Relaxed structures: P42/mnm MgF2(110) on I-42d AgInSe2(101)

2 cells of MgF2(110) on 1 of AgInSe2(101), with [001] along [010]; the film is strained by +2.4% and +1.2% in the plane and −0.4% along its normal. The learned potential PET-MAD placed the film on the substrate, for up to three pairs of terminations. DFT then relaxed up to 6 Å on each side of the interface, with the rest of the substrate held and the rest of the film rigid, and the same atoms of each slab alone.

The interface (10 Ag, 48 F, 10 In, 24 Mg and 20 Se atoms), relaxed in r2SCAN+rVV10:
112
Lattice="6.1283 0 0 3.0641 6.639 0 0 0 60.48" pbc="T T F"
Se 4.161 1.218 7.245
Ag 9.071 6.378 7.95
Ag 5.814 2.544 8.672
Se 4.758 5.061 9.016
In 3.163 0.571 9.514
Se 1.633 2.544 10.34
In 3.085 4.623 10.977
Se 7.656 6.586 11.619
Ag 6.128 1.964 12.33
Se 4.564 3.978 13.009
Ag 6.128 5.991 13.689
Se 1.532 1.38 14.397
In 3.064 3.378 15.048
Se 7.693 5.392 15.728
In 6.128 0.766 16.407
Se 4.596 2.764 17.058
Ag 6.128 4.793 17.766
Se 1.5 0.167 18.446
Ag 3.064 2.18 19.126
Se 7.66 4.209 19.834
In 3.064 6.207 20.485
Se 4.629 1.581 21.164
In 6.128 3.594 21.844
Se 4.596 5.593 22.494
Ag 3.064 0.982 23.203
Se 1.5 2.995 23.882
Ag 3.064 5.009 24.562
Se 4.596 0.398 25.27
In 6.128 2.396 25.921
Se 4.629 4.41 26.601
In 6.128 6.423 27.28
Se 1.532 1.782 27.931
Ag 3.224 3.701 28.741
Se 7.659 5.722 29.237
Ag 6.295 0.937 30.025
Se 4.763 3.042 30.773
In 6.133 5.219 31.265
Se 1.543 0.425 32.204
In 2.849 2.614 32.485
Se 8.005 4.936 33.04
F 4.038 2.165 34.401
F 1.162 2.175 34.57
Mg 5.683 2.085 35.612
F 2.664 0.023 35.67
F 5.706 0.049 35.657
F 5.636 4.12 35.663
Mg 7.257 5.322 35.677
Mg 2.621 2.063 35.813
Mg 4.171 5.441 35.818
F 2.716 4.099 35.906
F 1.06 2.042 37.049
F 4.212 2.031 36.994
F 7.232 5.399 37.683
F 4.197 5.454 37.743
F 2.657 0.778 38.989
F 5.703 0.764 39.018
Mg 1.107 2.073 38.992
Mg 4.189 2.077 38.975
F 2.652 3.385 38.967
F 5.708 3.393 38.991
Mg 2.642 5.397 38.985
Mg 5.724 5.406 39
F 4.182 5.397 40.266
F 7.247 5.397 40.266
F 1.118 2.074 40.956
F 4.182 2.074 40.956
F 2.65 0.066 42.23
F 5.714 0.066 42.23
Mg 2.65 2.076 42.227
Mg 5.714 2.076 42.227
F 2.651 4.086 42.224
F 5.715 4.086 42.224
Mg 4.182 5.396 42.226
Mg 7.246 5.396 42.226
F 1.118 2.078 43.497
F 4.182 2.078 43.497
F 4.182 5.394 44.187
F 7.246 5.394 44.187
F 2.651 0.767 45.454
F 5.715 0.767 45.454
Mg 1.118 2.076 45.457
Mg 4.182 2.076 45.457
F 2.65 3.386 45.46
F 5.714 3.386 45.46
Mg 2.65 5.396 45.457
Mg 5.714 5.396 45.457
F 4.182 5.397 46.727
F 7.247 5.397 46.727
F 1.118 2.074 47.417
F 4.182 2.074 47.417
F 2.65 0.072 48.706
F 5.715 0.072 48.706
Mg 2.65 2.078 48.66
Mg 5.714 2.078 48.66
F 2.651 4.082 48.7
F 5.715 4.082 48.7
Mg 4.182 5.396 48.734
Mg 7.246 5.396 48.734
F 1.118 2.078 49.947
F 4.182 2.078 49.947
F 4.18 5.394 50.701
F 7.244 5.394 50.701
Mg 1.12 2.076 51.858
Mg 4.184 2.076 51.858
F 2.652 0.833 52.057
F 5.716 0.833 52.057
F 2.652 3.319 52.061
F 5.716 3.319 52.061
Mg 2.649 5.395 52.097
Mg 5.713 5.395 52.097
F 4.18 5.399 53.234
F 7.244 5.399 53.234

The slab of I-42d AgInSe2(101) alone (10 Ag, 10 In and 20 Se atoms), relaxed in r2SCAN+rVV10:
40
Lattice="6.1283 0 0 3.0641 6.639 0 0 0 40.32" pbc="T T F"
Se 4.161 1.218 7.173
Ag 9.071 6.378 7.878
Ag 5.814 2.544 8.6
Se 4.758 5.061 8.943
In 3.163 0.571 9.441
Se 1.633 2.544 10.268
In 3.085 4.623 10.904
Se 7.656 6.586 11.546
Ag 6.128 1.964 12.258
Se 4.564 3.978 12.937
Ag 6.128 5.991 13.617
Se 1.532 1.38 14.325
In 3.064 3.378 14.976
Se 7.693 5.392 15.655
In 6.128 0.766 16.335
Se 4.596 2.764 16.986
Ag 6.128 4.793 17.694
Se 1.5 0.167 18.374
Ag 3.064 2.18 19.053
Se 7.66 4.209 19.762
In 3.064 6.207 20.412
Se 4.629 1.581 21.092
In 6.128 3.594 21.771
Se 4.596 5.593 22.422
Ag 3.064 0.982 23.131
Se 1.5 2.995 23.81
Ag 3.064 5.009 24.49
Se 4.596 0.398 25.198
In 6.128 2.396 25.849
Se 4.629 4.41 26.529
In 6.128 6.423 27.208
Se 1.532 1.782 27.859
Ag 3.071 3.832 28.62
Se 7.587 5.821 29.256
Ag 6.35 0.954 30
Se 4.776 3.107 30.503
In 6.106 5.242 31.341
In 2.67 2.705 31.881
Se 1.491 0.473 32.224
Se 7.793 4.611 33.156

The strained slab of P42/mnm MgF2(110) alone (48 F and 24 Mg atoms), relaxed in r2SCAN+rVV10:
72
Lattice="6.1283 0 0 3.0641 6.639 0 0 0 32" pbc="T T F"
F 1.143 2.065 6.613
F 4.207 2.065 6.612
Mg 2.675 2.064 7.733
Mg 5.739 2.063 7.733
F 2.676 4.141 7.793
F 5.74 4.141 7.793
F 5.74 6.625 7.788
F 8.804 6.625 7.788
Mg 4.208 5.383 7.98
Mg 7.272 5.383 7.98
F 1.143 2.063 9.145
F 4.207 2.063 9.145
F 4.208 5.385 9.895
F 7.272 5.385 9.895
F 2.676 0.75 11.146
F 5.74 0.75 11.145
Mg 1.144 2.064 11.108
Mg 4.208 2.064 11.108
F 2.676 3.379 11.144
F 5.74 3.379 11.144
Mg 2.676 5.384 11.18
Mg 5.74 5.384 11.18
F 4.208 5.385 12.424
F 7.272 5.385 12.424
F 1.144 2.062 13.114
F 4.208 2.062 13.114
F 2.676 0.054 14.387
F 5.74 0.054 14.387
Mg 2.676 2.064 14.384
Mg 5.74 2.064 14.384
F 2.676 4.074 14.381
F 5.74 4.074 14.381
Mg 4.208 5.384 14.384
Mg 7.272 5.384 14.384
F 1.144 2.066 15.654
F 4.208 2.066 15.654
F 4.208 5.382 16.345
F 7.272 5.382 16.345
F 2.676 0.755 17.612
F 5.74 0.755 17.612
Mg 1.144 2.064 17.615
Mg 4.208 2.064 17.615
F 2.676 3.374 17.618
F 5.74 3.374 17.618
Mg 2.676 5.384 17.615
Mg 5.74 5.384 17.615
F 4.208 5.385 18.885
F 7.272 5.385 18.885
F 1.144 2.062 19.575
F 4.208 2.062 19.575
Mg 2.676 2.066 20.818
Mg 5.74 2.066 20.818
F 2.676 0.06 20.864
F 5.74 0.06 20.864
F 2.677 4.07 20.858
F 5.741 4.07 20.858
Mg 4.208 5.384 20.892
Mg 7.272 5.384 20.892
F 1.144 2.066 22.105
F 4.208 2.066 22.105
F 4.206 5.382 22.858
F 7.27 5.382 22.858
Mg 1.145 2.064 24.016
Mg 4.21 2.064 24.016
F 2.678 0.821 24.215
F 5.742 0.821 24.215
F 2.678 3.307 24.219
F 5.742 3.307 24.219
Mg 2.675 5.383 24.255
Mg 5.739 5.383 24.255
F 4.206 5.387 25.392
F 7.27 5.387 25.392

The interface (10 Ag, 48 F, 10 In, 24 Mg and 20 Se atoms), relaxed in r2SCAN+rVV10:
112
Lattice="6.1283 0 0 3.0641 6.639 0 0 0 60.48" pbc="T T F"
Se 4.744 5.175 7.261
Se 1.494 2.68 8.173
In 2.665 0.447 8.549
In 3.045 4.545 9.073
Se 4.777 0.036 9.923
Ag 6.356 2.178 10.405
Se 4.532 3.963 11.157
Ag 6.113 5.971 11.8
Se 1.532 1.38 12.557
In 3.064 3.378 13.208
Se 7.693 5.392 13.887
In 6.128 0.766 14.567
Se 4.596 2.764 15.218
Ag 6.128 4.793 15.926
Se 1.5 0.167 16.606
Ag 3.064 2.18 17.285
Se 7.66 4.209 17.994
In 3.064 6.207 18.644
Se 4.629 1.581 19.324
In 6.128 3.594 20.003
Se 4.596 5.593 20.654
Ag 3.064 0.982 21.363
Se 1.5 2.995 22.042
Ag 3.064 5.009 22.722
Se 4.596 0.398 23.43
In 6.128 2.396 24.081
Se 4.629 4.41 24.76
In 6.128 6.423 25.44
Se 1.532 1.782 26.091
Ag 3.064 3.811 26.799
Se 7.628 5.824 27.479
Ag 6.128 1.198 28.158
Se 4.635 3.26 28.845
In 6.115 5.292 29.526
Se 1.536 0.651 30.252
In 3.078 2.683 30.838
Se 7.821 4.816 31.433
Ag 6.057 0.44 32.302
Ag 5.987 3.654 32.669
Se 4.163 2.027 33.065
F 6.474 5.615 34.445
F 3.43 5.748 34.41
F 1.884 1.099 35.643
F 1.895 3.617 35.599
Mg 4.957 5.688 35.633
Mg 8.021 5.672 35.617
Mg 3.449 2.354 35.729
F 4.989 3.642 35.741
F 5.004 1.07 35.792
Mg 6.5 2.363 35.837
F 3.429 5.656 36.968
F 6.498 5.689 36.98
F 3.421 2.381 37.691
F 6.518 2.389 37.74
Mg 3.435 5.696 38.944
Mg 6.501 5.697 38.948
F 1.903 0.367 38.959
F 4.969 0.371 38.961
Mg 1.913 2.38 39.002
Mg 4.963 2.38 38.985
F 4.967 4.386 38.966
F 8.034 4.389 38.97
F 3.437 2.38 40.248
F 6.501 2.38 40.248
F 3.437 5.696 40.938
F 6.501 5.696 40.938
F 1.905 1.069 42.206
F 4.97 1.069 42.206
Mg 3.437 2.378 42.208
Mg 6.501 2.378 42.208
F 1.905 3.688 42.212
F 4.969 3.688 42.212
Mg 4.969 5.698 42.209
Mg 8.033 5.698 42.209
F 3.437 5.699 43.478
F 6.501 5.699 43.478
F 3.437 2.376 44.169
F 6.501 2.376 44.169
F 1.905 0.368 45.442
F 4.969 0.368 45.442
Mg 1.905 2.378 45.439
Mg 4.969 2.378 45.439
F 4.97 4.388 45.436
F 8.034 4.388 45.436
Mg 3.437 5.698 45.439
Mg 6.501 5.698 45.439
F 3.437 2.38 46.709
F 6.501 2.38 46.709
F 3.437 5.696 47.399
F 6.501 5.696 47.399
Mg 4.969 5.699 48.642
Mg 8.033 5.699 48.642
F 1.906 1.065 48.682
F 4.97 1.065 48.682
Mg 3.437 2.379 48.716
Mg 6.501 2.379 48.716
F 1.905 3.694 48.688
F 4.97 3.694 48.688
F 3.437 5.7 49.929
F 6.501 5.7 49.929
F 3.435 2.377 50.683
F 6.499 2.377 50.683
Mg 3.439 5.698 51.84
Mg 6.503 5.698 51.84
F 1.907 0.301 52.043
F 4.971 0.301 52.043
F 4.971 4.454 52.039
F 8.035 4.454 52.039
Mg 1.904 2.377 52.079
Mg 4.968 2.377 52.079
F 3.435 2.382 53.216
F 6.499 2.382 53.216

The slab of I-42d AgInSe2(101) alone (10 Ag, 10 In and 20 Se atoms), relaxed in r2SCAN+rVV10:
40
Lattice="6.1283 0 0 3.0641 6.639 0 0 0 40.32" pbc="T T F"
Se 4.744 5.175 7.172
Se 1.494 2.68 8.083
In 2.665 0.447 8.46
In 3.045 4.545 8.983
Se 4.777 0.036 9.833
Ag 6.356 2.178 10.316
Se 4.532 3.963 11.067
Ag 6.113 5.971 11.71
Se 1.532 1.38 12.468
In 3.064 3.378 13.118
Se 7.693 5.392 13.798
In 6.128 0.766 14.477
Se 4.596 2.764 15.128
Ag 6.128 4.793 15.836
Se 1.5 0.167 16.516
Ag 3.064 2.18 17.196
Se 7.66 4.209 17.904
In 3.064 6.207 18.555
Se 4.629 1.581 19.234
In 6.128 3.594 19.914
Se 4.596 5.593 20.565
Ag 3.064 0.982 21.273
Se 1.5 2.995 21.953
Ag 3.064 5.009 22.632
Se 4.596 0.398 23.341
In 6.128 2.396 23.991
Se 4.629 4.41 24.671
In 6.128 6.423 25.35
Se 1.532 1.782 26.001
Ag 3.064 3.811 26.71
Se 7.628 5.824 27.389
Ag 6.128 1.198 28.069
Se 4.585 3.211 28.781
In 6.151 5.173 29.42
Se 1.636 0.611 30.054
In 3.154 2.588 30.886
Se 7.821 4.741 31.385
Ag 5.818 0.614 31.719
Ag 6.001 3.421 32.444
Se 4.158 1.934 33.148
